Relaxed structures: Fm-3m Ag(110) on R-3m CaGa2As2(11-20)

5 cells of Ag(110) on 1 of CaGa2As2(11-20), with [1-11] along [1-100]; the film is strained by −0.4% and −2.6% in the plane and +1.7% along its normal. The learned potential PET-MAD placed the film on the substrate, for up to three pairs of terminations. DFT then relaxed up to 6 Å on each side of the interface, with the rest of the substrate held and the rest of the film rigid, and the same atoms of each slab alone.

The interface (Ag40As24Ca12Ga24), relaxed in r2SCAN+rVV10:
100
Lattice="6.8868 0 0 2.2956 8.2967 0 0 0 48" pbc="T T F"
As 5.643 1.868 6.873
As 3.53 6.44 6.864
Ca 3.441 0.003 7.088
Ga 7.659 2.981 7.346
Ga 1.523 5.299 7.331
Ca 6.884 0 8.87
Ga 4.654 2.933 8.901
Ga 4.529 5.369 8.894
As 2.307 1.905 8.973
As 6.882 6.387 8.959
As 5.722 1.905 10.968
Ga 1.107 2.927 10.981
Ga 8.071 5.376 10.975
As 3.461 6.39 10.965
Ca 5.738 8.291 10.977
Ca 0 0 12.944
As 2.296 1.917 12.944
Ga 4.591 2.937 12.944
Ga 4.591 5.36 12.944
As 6.887 6.379 12.944
Ca 3.443 0 14.931
As 5.739 1.917 14.931
Ga 1.148 2.937 14.931
Ga 8.035 5.36 14.931
As 3.443 6.379 14.931
Ca 0 0 16.92
As 2.296 1.917 16.92
Ga 4.591 2.937 16.92
Ga 4.591 5.36 16.92
As 6.887 6.379 16.92
Ca 3.443 0 18.908
As 5.739 1.917 18.908
Ga 1.148 2.937 18.908
Ga 8.035 5.36 18.908
As 3.443 6.379 18.908
Ca 0 0 20.896
As 2.296 1.917 20.896
Ga 4.591 2.937 20.896
Ga 4.591 5.36 20.896
As 6.887 6.379 20.896
Ca 3.443 0 22.884
As 5.739 1.917 22.884
Ga 1.148 2.937 22.884
Ga 8.035 5.36 22.884
As 3.443 6.379 22.884
As 2.281 1.912 24.863
Ga 4.568 2.929 24.863
Ga 4.619 5.364 24.861
As 6.895 6.393 24.872
Ca 9.179 8.289 24.872
Ga 1.111 2.96 26.822
Ca 3.431 0.027 26.91
As 5.726 1.928 26.879
Ga 8.031 5.39 26.897
As 3.459 6.329 26.868
As 2.257 2.008 28.826
Ga 4.514 2.956 28.801
As 6.904 6.442 28.828
Ca 0.077 0 28.879
Ga 4.61 5.605 28.981
Ag 3.038 0.547 30.914
Ag 0.772 2.388 30.938
Ag 5.365 3.976 30.985
Ag 3.01 5.649 30.995
Ag 7.59 7.189 31.153
Ag 5.355 1.48 32.287
Ag 3.046 3.117 32.417
Ag 3.028 8.133 32.385
Ag 7.626 4.754 32.491
Ag 5.276 6.429 32.46
Ag 3.055 0.639 33.825
Ag 0.734 2.276 33.867
Ag 5.316 3.938 33.88
Ag 3.01 5.601 33.901
Ag 7.628 7.293 33.915
Ag 5.322 1.469 35.332
Ag 3.023 3.107 35.344
Ag 5.325 6.444 35.348
Ag 3.05 8.107 35.336
Ag 7.609 4.775 35.373
Ag 3.029 0.633 36.811
Ag 0.733 2.292 36.811
Ag 5.324 3.951 36.811
Ag 3.029 5.611 36.811
Ag 7.62 7.27 36.811
Ag 5.323 1.46 38.264
Ag 3.028 3.12 38.264
Ag 7.619 4.779 38.264
Ag 5.323 6.439 38.264
Ag 3.028 8.098 38.264
Ag 3.028 0.629 39.772
Ag 0.732 2.289 39.772
Ag 5.323 3.948 39.772
Ag 3.028 5.607 39.772
Ag 7.619 7.267 39.772
Ag 5.321 1.458 41.136
Ag 3.025 3.117 41.136
Ag 7.617 4.777 41.136
Ag 5.321 6.436 41.136
Ag 3.025 8.095 41.136

The strained slab of Fm-3m Ag(110) alone (Ag40), relaxed in r2SCAN+rVV10:
40
Lattice="6.8868 0 0 2.2956 8.2967 0 0 0 24" pbc="T T F"
Ag 3.029 0.637 6.941
Ag 0.731 2.298 6.936
Ag 5.323 3.96 6.936
Ag 3.027 5.622 6.936
Ag 7.613 7.272 6.936
Ag 5.323 1.473 8.305
Ag 3.028 3.131 8.302
Ag 7.619 4.789 8.304
Ag 5.322 6.447 8.311
Ag 3.025 8.11 8.301
Ag 3.026 0.644 9.819
Ag 0.733 2.302 9.817
Ag 5.323 3.961 9.817
Ag 3.025 5.62 9.819
Ag 7.615 7.279 9.817
Ag 5.321 1.47 11.266
Ag 3.028 3.129 11.267
Ag 7.619 4.787 11.27
Ag 5.318 6.449 11.267
Ag 3.025 8.109 11.266
Ag 3.027 0.637 12.739
Ag 0.732 2.297 12.739
Ag 5.323 3.956 12.739
Ag 3.027 5.615 12.739
Ag 7.618 7.275 12.739
Ag 5.322 1.465 14.191
Ag 3.026 3.124 14.191
Ag 7.617 4.784 14.191
Ag 5.322 6.443 14.191
Ag 3.026 8.102 14.191
Ag 3.026 0.634 15.7
Ag 0.731 2.293 15.7
Ag 5.322 3.953 15.7
Ag 3.026 5.612 15.7
Ag 7.617 7.271 15.7
Ag 5.319 1.462 17.064
Ag 3.024 3.122 17.064
Ag 7.615 4.781 17.064
Ag 5.319 6.441 17.064
Ag 3.024 8.1 17.064
